Relaxed structures from a DFT study of interstitial O in amorphous InGaZnO4

They can include metastable forms and reference structures, such as a clean host or a free molecule. Learned potentials proposed many of the starting structures, and made any amorphous part.

A periodic cell (Ga24In24O97Zn24, charge -2), relaxed in HSE06:
169
Lattice="12.9229 0 0 0 12.9229 0 0 0 12.9229" pbc="T T T"
O 1.799 6.846 0
O 5.781 0.762 0.115
Ga 11.129 1.902 0.052
O 9.64 2.95 0.103
O 8.491 8.363 0.057
Ga 6.94 5.046 0.202
Ga 12.732 10.816 0.178
In 3.78 0.476 0.696
O 1.541 4.003 0.687
O 8.731 5.566 0.651
O 11.302 9.83 0.682
O 10.734 0.153 0.816
Ga 9.658 7.124 0.925
O 6.358 10.407 0.95
Ga 3.324 4.149 1.242
In 6.759 8.383 1.254
O 4.688 8.064 1.362
O 3.345 10.989 1.392
O 0.358 11.817 1.547
O 7.983 12.77 1.463
Ga 0.133 0.739 1.651
O 11.966 2.325 1.687
O 6.852 3.848 1.667
O 2.022 0.928 1.94
Zn 6.573 1.063 1.869
In 9.118 3.936 1.901
In 12.738 4.351 1.9
Ga 1.757 6.907 1.866
Ga 5.092 11.003 2.088
O 3.183 5.81 2.233
Ga 9.595 12.815 2.248
O 10.375 7.677 2.49
O 4.948 12.79 2.457
Zn 10.904 9.579 2.579
Zn 2.064 11.872 2.572
O 2.223 8.487 2.709
O 0.334 6.259 2.814
O 3.602 3.281 2.864
O 10.874 4.535 2.854
O 7.197 7.268 2.867
Ga 4.035 8.377 3.022
O 10.211 11.375 3.2
O 9.53 1.387 3.373
O 4.945 9.913 3.529
O 12.626 0.672 3.55
Ga 6.677 3.684 3.551
O 6.464 1.828 3.676
Zn 11.102 6.347 3.715
In 11.36 2.356 3.805
O 0.353 3.427 3.75
In 2.041 2.251 3.865
O 8.434 4.149 3.867
Zn 3.802 4.999 3.91
O 12.259 9.77 4.072
Zn 1.301 9.345 4.189
Zn 5.003 0.606 4.308
O 5.688 4.968 4.314
Ga 6.293 6.715 4.314
O 1.634 11.254 4.288
O 4.542 7.41 4.48
In 12.444 11.874 4.596
O 3.176 0.866 4.763
Zn 8.12 1.331 4.764
Zn 0.973 6.248 4.772
O 7.977 9.834 4.76
Zn 9.207 11.293 4.85
Zn 6.037 10.24 5.09
O 2.688 5.435 5.44
O 12.141 5.711 5.378
O 10.257 7.633 5.383
Zn 9.211 3.933 5.632
O 1.494 7.985 5.59
O 5.102 12.039 5.583
Ga 8.572 8.36 5.655
Zn 11.581 8.975 5.652
O 10.964 2.917 5.786
Zn 12.77 3.892 5.843
O 7.14 7.216 5.863
O 8.114 12.612 5.876
O 7.75 2.729 6.03
O 1.643 2.972 5.992
Zn 3.344 7.261 6.002
O 10.832 11.78 6.027
In 2.746 12.189 5.982
O 0.616 12.763 6.368
Zn 10.934 6.236 6.789
O 2.552 10.35 6.843
Ga 2.785 4.251 6.959
O 5.925 9.893 7.017
Zn 6.428 12.127 6.965
Zn 1.229 9.055 7.242
O 4.61 3.837 7.251
O 12.292 9.653 7.286
O 9.631 4.881 7.369
O 8.692 8.775 7.474
In 1.105 1.65 7.623
In 9.365 12.469 7.586
Ga 7.601 2.24 7.74
O 4.107 7.802 7.74
Zn 4.137 9.89 7.712
In 6.61 8.12 7.838
In 12.358 11.753 7.763
O 2.955 0.45 7.85
O 12.668 3.71 7.913
O 6.181 1.077 7.992
O 2.127 5.687 8.103
O 9.267 1.522 8.19
In 10.867 2.832 8.166
O 11.341 7.243 8.341
In 4.253 2.082 8.436
O 12.171 0.978 8.534
O 2.374 3.088 8.484
Zn 5.754 4.67 8.564
In 10.42 9.149 8.59
O 6.89 6.248 8.705
O 7.575 11.871 8.67
Ga 8.5 5.226 8.796
O 10.529 11.278 8.793
O 7.501 3.651 8.908
Ga 2.918 7.09 8.956
O 1.414 8.248 9.127
Zn 0.989 4.471 9.176
O 4.022 10.793 9.425
O 0.835 11.647 9.435
Ga 12.674 7.463 9.55
Ga 6.429 0.058 9.753
In 2.883 12.524 9.857
O 6.354 8.785 9.952
O 4.71 0.822 10.132
O 4.79 3.624 10.074
O 10.292 3.716 10.072
Zn 8.06 10.647 10.141
O 1.575 1.256 10.349
O 9.079 8.991 10.256
O 11.906 8.978 10.328
O 8.991 6.027 10.381
Zn 0.622 10.019 10.388
In 12.627 0.372 10.524
O 12.82 5.906 10.477
O 3.698 6.508 10.516
Ga 5.179 10.055 10.615
O 7.388 1.239 10.773
O 1.869 4.298 11.015
Ga 3.694 4.71 10.991
In 7.676 7.501 11.006
O 6.358 11.448 11
In 8.769 2.7 11.052
O 10.569 1.096 11.242
In 10.793 5.394 11.305
In 5.614 2.262 11.601
O 11.918 11.613 11.61
O 7.065 3.777 11.824
In 10.339 9.192 11.903
O 4.059 9.256 11.851
O 8.977 11.185 11.882
O 3.048 12.216 11.978
In 1.7 2.422 12.056
Ga 10.273 12.376 12.067
Ga 0.843 5.447 12.157
O 1.201 9.945 12.254
O 10.804 7.172 12.395
O 6.337 6.736 12.491
In 4.068 7.181 12.54
O 0.021 1.309 12.569
Ga 2.91 10.491 12.601
O 12.171 4.698 12.746
O 4.249 5.013 12.744
O 3.643 2.439 12.782
Zn 7.195 11.875 12.823
